Relaxed structures from a DFT study of Al at the Σ3 (110) twist grain boundary in bcc Mo

They can include metastable forms and reference structures, such as a clean host or a free molecule. Learned potentials proposed many of the starting structures, and made any amorphous part.

A periodic cell (AlMo155), relaxed in r2SCAN with the first 24 atoms held:
156
Lattice="7.7178 5.4573 0 -7.7178 5.4573 0 -1.2939 -1.0299 29.1011" pbc="T T T"
Mo -3.859 4.106 0.008
Mo 3.859 4.106 0.008
Mo -3.859 6.834 0.008
Mo 3.859 6.834 0.008
Mo -1.278 2.285 0.075
Mo 1.276 3.164 0.08
Mo -1.278 5.014 0.075
Mo 6.44 5.014 0.075
Mo -6.442 5.892 0.08
Mo 1.276 5.893 0.08
Mo -1.278 7.742 0.075
Mo 1.276 8.621 0.08
Mo -3.873 1.317 26.81
Mo 1.288 2.204 26.816
Mo -3.873 4.046 26.81
Mo 3.845 4.046 26.81
Mo -6.43 4.932 26.816
Mo 1.288 4.933 26.816
Mo -3.873 6.774 26.81
Mo 1.288 7.661 26.816
Mo -1.293 0.379 26.88
Mo -1.293 3.108 26.88
Mo -1.293 5.836 26.88
Mo -1.293 8.565 26.88
Mo -0.002 1.374 2.288
Mo 2.572 2.289 2.273
Mo -2.576 3.193 2.275
Mo -0.003 4.103 2.286
Mo -5.146 5.017 2.273
Mo 2.572 5.018 2.274
Mo -2.577 5.921 2.274
Mo 5.141 5.922 2.274
Mo -0.002 6.831 2.286
Mo 2.572 7.747 2.274
Mo -2.576 8.651 2.274
Mo -0.003 9.56 2.286
Mo -1.293 2.3 4.502
Mo 1.283 3.204 4.503
Mo -3.864 4.115 4.497
Mo 3.854 4.116 4.498
Mo -1.292 5.029 4.504
Mo 6.425 5.028 4.504
Mo -6.435 5.932 4.502
Mo 1.282 5.932 4.501
Mo -3.864 6.844 4.497
Mo 3.854 6.844 4.497
Mo -1.292 7.758 4.503
Mo 1.283 8.661 4.502
Mo -0.008 1.399 6.734
Mo 2.567 2.307 6.734
Mo -2.584 3.219 6.733
Mo -0.008 4.127 6.732
Mo -5.15 5.036 6.735
Mo 2.568 5.038 6.734
Mo -2.582 5.949 6.729
Mo 5.136 5.948 6.732
Mo -0.008 6.857 6.735
Mo 2.566 7.763 6.732
Mo -2.584 8.676 6.732
Mo -0.008 9.586 6.733
Mo -1.295 2.32 8.967
Mo 1.277 3.228 8.958
Mo -3.869 4.137 8.96
Mo 3.849 4.139 8.967
Mo -1.299 5.05 8.964
Mo 6.421 5.05 8.963
Mo -6.441 5.956 8.963
Mo 1.277 5.955 8.96
Mo -3.87 6.866 8.97
Mo 3.849 6.868 8.97
Mo -1.296 7.782 8.963
Mo 1.278 8.687 8.964
Mo -0.01 1.425 11.17
Mo 2.563 2.329 11.187
Mo -2.59 3.233 11.192
Mo -0.015 4.151 11.178
Mo -5.157 5.058 11.196
Mo 2.559 5.055 11.19
Mo -2.587 5.965 11.185
Mo 5.132 5.965 11.194
Mo -0.011 6.883 11.178
Mo 2.56 7.785 11.19
Mo -2.581 8.701 11.196
Mo -0.01 9.614 11.186
Mo -1.285 2.365 13.404
Mo 1.261 3.244 13.39
Mo -3.872 4.117 13.436
Mo 3.843 4.118 13.438
Mo -1.294 5.098 13.378
Mo 6.431 5.123 13.416
Mo -6.446 5.982 13.404
Mo 1.264 5.969 13.391
Mo 3.836 6.842 13.442
Mo -3.868 6.855 13.435
Mo -1.294 7.823 13.384
Mo 1.263 8.702 13.397
Al -0.026 1.288 15.689
Mo -2.618 2.167 15.738
Mo 2.522 3.015 15.739
Mo -0.022 4.04 15.687
Mo -2.604 4.893 15.733
Mo 5.126 4.883 15.741
Mo -5.144 5.747 15.748
Mo 2.56 5.768 15.746
Mo -0.022 6.744 15.688
Mo -2.607 7.615 15.735
Mo -0.023 9.446 15.697
Mo -5.156 3.025 15.752
Mo -1.292 3.051 17.914
Mo 3.838 3.978 17.948
Mo -6.467 4.914 17.922
Mo 1.258 4.902 17.94
Mo -1.311 5.808 17.942
Mo 1.267 7.621 17.946
Mo -1.302 8.522 17.942
Mo -1.32 0.342 17.961
Mo 1.274 2.166 17.962
Mo -3.876 3.977 17.954
Mo -3.874 6.704 17.955
Mo 3.834 6.707 17.956
Mo -0.019 1.265 20.166
Mo -2.589 2.182 20.168
Mo -5.168 3.088 20.156
Mo 2.554 3.083 20.161
Mo -0.02 3.997 20.157
Mo -2.582 4.898 20.156
Mo 5.128 4.902 20.164
Mo -5.16 5.805 20.166
Mo 2.556 5.809 20.163
Mo -0.019 6.723 20.159
Mo -2.591 7.636 20.165
Mo -0.019 9.451 20.158
Mo -1.298 0.368 22.398
Mo -3.87 1.278 22.387
Mo 1.268 2.183 22.393
Mo -1.3 3.096 22.398
Mo -3.871 4.008 22.395
Mo 3.845 4.009 22.4
Mo -6.449 4.911 22.394
Mo 1.27 4.91 22.392
Mo -1.3 5.825 22.397
Mo -3.873 6.737 22.388
Mo 1.27 7.64 22.393
Mo -1.301 8.554 22.396
Mo -0.012 1.291 24.615
Mo -2.581 2.193 24.618
Mo -5.156 3.108 24.603
Mo 2.562 3.109 24.604
Mo -7.729 4.021 24.618
Mo -0.013 4.02 24.617
Mo -2.581 4.924 24.615
Mo 5.136 4.922 24.616
Mo -5.157 5.839 24.606
Mo 2.559 5.84 24.61
Mo -0.012 6.748 24.615
Mo -2.579 7.649 24.621

A periodic cell (AlMo155), relaxed in r2SCAN with the first 24 atoms held:
156
Lattice="7.7178 5.4573 0 -7.7178 5.4573 0 -1.2939 -1.0299 29.1011" pbc="T T T"
Mo -3.859 4.106 0.008
Mo 3.859 4.106 0.008
Mo -3.859 6.834 0.008
Mo 3.859 6.834 0.008
Mo -1.278 2.285 0.075
Mo 1.276 3.164 0.08
Mo -1.278 5.014 0.075
Mo 6.44 5.014 0.075
Mo -6.442 5.892 0.08
Mo 1.276 5.893 0.08
Mo -1.278 7.742 0.075
Mo 1.276 8.621 0.08
Mo -3.873 1.317 26.81
Mo 1.288 2.204 26.816
Mo -3.873 4.046 26.81
Mo 3.845 4.046 26.81
Mo -6.43 4.932 26.816
Mo 1.288 4.933 26.816
Mo -3.873 6.774 26.81
Mo 1.288 7.661 26.816
Mo -1.293 0.379 26.88
Mo -1.293 3.108 26.88
Mo -1.293 5.836 26.88
Mo -1.293 8.565 26.88
Mo 0 1.362 2.29
Mo 2.575 2.277 2.274
Mo -2.575 3.181 2.275
Mo 0 4.09 2.287
Mo -5.143 5.004 2.276
Mo 2.575 5.006 2.275
Mo -2.572 5.911 2.268
Mo 5.144 5.91 2.274
Mo 0 6.819 2.289
Mo 2.572 7.732 2.268
Mo -2.575 8.638 2.275
Mo 0 9.548 2.287
Mo -1.287 2.276 4.504
Mo 1.287 3.181 4.503
Mo -3.86 4.093 4.486
Mo 3.858 4.093 4.496
Mo -1.289 5.003 4.506
Mo 6.429 5.004 4.504
Mo -6.432 5.91 4.503
Mo 1.288 5.909 4.502
Mo -3.861 6.821 4.502
Mo 3.86 6.822 4.502
Mo -1.289 7.733 4.503
Mo 1.287 8.64 4.505
Mo -0.002 1.364 6.728
Mo 2.575 2.279 6.73
Mo -2.577 3.187 6.739
Mo 0 4.095 6.729
Mo -5.143 4.999 6.739
Mo 2.569 4.994 6.742
Mo -2.58 5.91 6.732
Mo 5.14 5.907 6.728
Mo -0.001 6.822 6.731
Mo 2.577 7.733 6.734
Mo -2.572 8.649 6.74
Mo -0.003 9.548 6.729
Mo -1.309 2.28 8.931
Mo -6.414 5.907 8.93
Mo 1.271 3.161 8.992
Mo -3.861 4.093 8.969
Mo 3.857 4.093 8.956
Mo -1.29 5.015 8.959
Mo 6.441 5.026 8.992
Mo 1.289 5.914 8.958
Mo -3.855 6.822 8.962
Mo 3.852 6.822 8.962
Mo -1.293 7.73 8.958
Mo 1.286 8.63 8.958
Al -0.002 1.366 11.175
Mo 2.599 2.288 11.179
Mo -2.557 3.166 11.183
Mo -0.014 4.121 11.168
Mo -5.167 5.021 11.184
Mo 2.573 5.013 11.187
Mo -2.579 5.914 11.189
Mo 5.114 5.898 11.18
Mo -0.003 6.824 11.174
Mo 2.574 7.729 11.19
Mo -2.579 8.631 11.187
Mo 0.008 9.527 11.168
Mo 1.251 3.131 13.334
Mo 6.463 5.064 13.329
Mo -1.305 2.299 13.404
Mo -1.276 5.03 13.376
Mo -6.419 5.902 13.407
Mo 1.278 5.899 13.39
Mo -3.854 6.806 13.449
Mo -1.283 7.756 13.386
Mo 1.273 8.624 13.381
Mo -3.862 4.079 13.455
Mo 3.855 4.079 13.461
Mo 3.849 6.81 13.45
Mo -0.003 1.312 15.682
Mo -2.59 2.222 15.748
Mo -5.146 3.102 15.747
Mo 2.566 3.107 15.726
Mo -0.002 4.036 15.675
Mo -2.581 4.941 15.738
Mo 5.144 4.94 15.717
Mo -0.005 6.77 15.68
Mo -2.591 7.67 15.75
Mo -0.005 9.505 15.675
Mo -5.137 5.823 15.753
Mo 2.582 5.833 15.757
Mo -1.293 0.388 17.936
Mo 1.283 2.212 17.935
Mo -1.287 3.115 17.941
Mo 3.856 4.026 17.947
Mo -6.441 4.943 17.941
Mo 1.279 4.94 17.938
Mo -1.288 5.843 17.94
Mo 1.278 7.671 17.941
Mo -1.289 8.575 17.938
Mo -3.862 4.026 17.953
Mo -3.861 6.758 17.952
Mo 3.856 6.751 17.952
Mo -0.006 1.3 20.156
Mo -2.574 2.213 20.164
Mo -5.151 3.116 20.162
Mo 2.566 3.117 20.162
Mo -0.005 4.029 20.156
Mo -2.575 4.941 20.163
Mo 5.144 4.94 20.163
Mo -5.152 5.845 20.163
Mo 2.567 5.845 20.161
Mo -0.006 6.758 20.157
Mo -2.575 7.669 20.162
Mo -0.007 9.487 20.156
Mo -1.291 0.39 22.4
Mo -3.863 1.303 22.394
Mo 1.278 2.207 22.393
Mo -1.291 3.119 22.399
Mo -3.863 4.032 22.394
Mo 3.855 4.032 22.392
Mo -6.44 4.935 22.393
Mo 1.278 4.935 22.393
Mo -1.291 5.848 22.399
Mo -3.863 6.761 22.394
Mo 1.277 7.664 22.393
Mo -1.291 8.576 22.399
Mo -0.008 1.303 24.617
Mo -2.576 2.206 24.617
Mo -5.152 3.121 24.605
Mo 2.565 3.121 24.606
Mo -7.725 4.032 24.617
Mo -0.008 4.032 24.617
Mo -2.576 4.935 24.616
Mo 5.141 4.935 24.617
Mo 2.565 5.85 24.605
Mo -5.152 5.85 24.606
Mo -0.008 6.761 24.616
Mo -2.576 7.664 24.617

A slab (AlMo155), relaxed in r2SCAN with the first 24 atoms held:
156
Lattice="7.7178 5.4573 0 -7.7178 5.4573 0 0 0 39.62" pbc="T T F"
Mo 1.286 2.173 17.513
Mo -3.873 4.019 17.513
Mo 3.845 4.019 17.513
Mo -6.432 4.901 17.513
Mo 1.286 4.902 17.513
Mo -3.873 6.747 17.513
Mo 3.845 6.748 17.513
Mo 1.286 7.63 17.513
Mo -1.294 3.096 17.575
Mo -1.294 5.824 17.575
Mo 6.424 5.825 17.575
Mo -1.294 8.553 17.575
Mo 2.565 3.096 19.814
Mo -5.153 5.824 19.814
Mo 2.565 5.825 19.814
Mo 2.565 8.553 19.814
Mo -0.017 2.171 19.882
Mo -2.57 4.021 19.882
Mo 5.148 4.021 19.882
Mo -0.017 4.9 19.882
Mo -2.57 6.75 19.882
Mo 5.148 6.75 19.882
Mo -0.017 7.628 19.882
Mo -0.017 10.357 19.882
Mo -0.009 1.279 6.5
Mo -2.581 2.185 6.5
Mo 2.564 3.097 6.501
Mo -0.009 4.008 6.5
Mo -2.581 4.914 6.5
Mo 5.137 4.914 6.5
Mo -5.154 5.825 6.5
Mo 2.563 5.825 6.501
Mo -0.009 6.736 6.5
Mo -2.581 7.643 6.5
Mo 2.564 8.554 6.501
Mo -0.01 9.465 6.5
Mo 1.277 2.187 8.619
Mo -1.295 3.097 8.621
Mo -3.868 4.006 8.619
Mo 3.85 4.006 8.619
Mo -6.44 4.916 8.619
Mo 1.277 4.916 8.619
Mo -1.295 5.825 8.621
Mo 6.423 5.825 8.621
Mo -3.868 6.735 8.619
Mo 3.85 6.735 8.619
Mo 1.277 7.644 8.619
Mo -1.295 8.554 8.621
Mo -0.01 1.277 10.858
Mo -2.58 2.187 10.858
Mo 2.564 3.097 10.859
Mo -0.01 4.006 10.858
Mo -2.58 4.916 10.858
Mo 5.138 4.916 10.858
Mo -5.154 5.825 10.859
Mo 2.564 5.825 10.859
Mo -0.01 6.734 10.858
Mo -2.58 7.644 10.858
Mo 2.564 8.554 10.859
Mo -0.01 9.463 10.858
Mo 1.277 2.184 13.091
Mo -1.294 3.096 13.097
Mo -3.865 4.009 13.091
Mo 3.853 4.009 13.091
Mo -6.441 4.912 13.091
Mo 1.277 4.912 13.091
Mo -1.294 5.825 13.097
Mo 6.424 5.825 13.097
Mo -3.865 6.737 13.091
Mo 3.852 6.737 13.091
Mo 1.276 7.641 13.091
Mo -1.294 8.554 13.097
Mo -0.009 1.279 15.316
Mo -2.579 2.184 15.316
Mo 2.565 3.096 15.305
Mo -0.01 4.008 15.316
Mo -2.579 4.913 15.316
Mo 5.139 4.913 15.316
Mo -5.153 5.825 15.305
Mo 2.565 5.825 15.305
Mo -0.009 6.737 15.316
Mo -2.578 7.641 15.316
Mo 2.565 8.553 15.305
Mo -0.01 9.465 15.317
Mo 1.281 1.279 22.076
Mo -1.294 3.096 22.086
Mo 1.281 4.007 22.08
Mo -3.868 4.913 22.075
Mo 3.851 4.914 22.075
Mo -1.294 5.824 22.091
Mo 6.424 5.825 22.093
Mo 1.281 6.737 22.077
Mo -3.869 7.642 22.081
Mo 3.849 7.642 22.079
Mo -1.295 8.552 22.086
Mo 1.281 9.466 22.08
Mo -0.005 2.184 24.307
Mo 2.567 3.099 24.292
Mo -2.582 4.008 24.308
Mo 5.136 4.008 24.309
Mo -0.006 4.912 24.304
Mo -5.154 5.825 24.301
Mo 2.564 5.824 24.301
Mo -2.582 6.737 24.305
Mo 5.136 6.737 24.305
Mo -0.005 7.642 24.307
Mo 2.565 8.554 24.298
Mo -0.009 10.366 24.299
Mo 1.28 1.276 26.522
Mo -1.297 3.098 26.536
Mo 1.278 4.003 26.54
Mo -3.866 4.914 26.536
Mo 3.848 4.915 26.532
Mo -1.294 5.825 26.535
Mo 6.425 5.827 26.538
Mo 1.279 6.734 26.53
Mo -3.871 7.641 26.538
Mo 3.849 7.644 26.535
Mo -1.294 8.554 26.533
Mo 1.281 9.464 26.54
Mo -0.007 2.183 28.773
Mo 2.56 3.091 28.762
Mo -2.58 4.006 28.754
Mo 5.137 4.006 28.76
Mo -0.008 4.919 28.758
Mo -5.155 5.827 28.772
Mo 2.568 5.831 28.77
Mo -2.58 6.736 28.761
Mo 5.136 6.733 28.761
Mo -0.013 7.637 28.771
Mo 2.564 8.548 28.756
Mo -0.005 10.377 28.763
Mo 1.277 1.277 31.02
Mo -1.275 3.089 30.97
Mo 1.286 4.014 31.003
Mo -3.887 4.922 30.971
Mo 3.849 4.913 30.998
Mo -1.314 5.796 31.034
Mo 6.416 5.813 31.008
Mo 1.278 6.734 30.991
Mo -3.861 7.654 31.008
Mo 3.87 7.672 31.034
Mo -1.294 8.555 30.997
Mo 1.27 9.454 31.003
Mo -0.027 2.21 33.121
Mo 2.573 3.11 33.122
Mo 5.136 4.006 33.147
Mo 0.034 4.959 33.12
Mo -5.134 5.8 33.121
Mo 2.562 5.801 33.145
Mo 5.124 6.695 33.111
Mo -2.568 6.774 33.112
Mo -0.005 7.666 33.144
Mo 2.522 8.508 33.121
Mo -0.017 10.357 33.122
Al -2.581 4.006 33.271
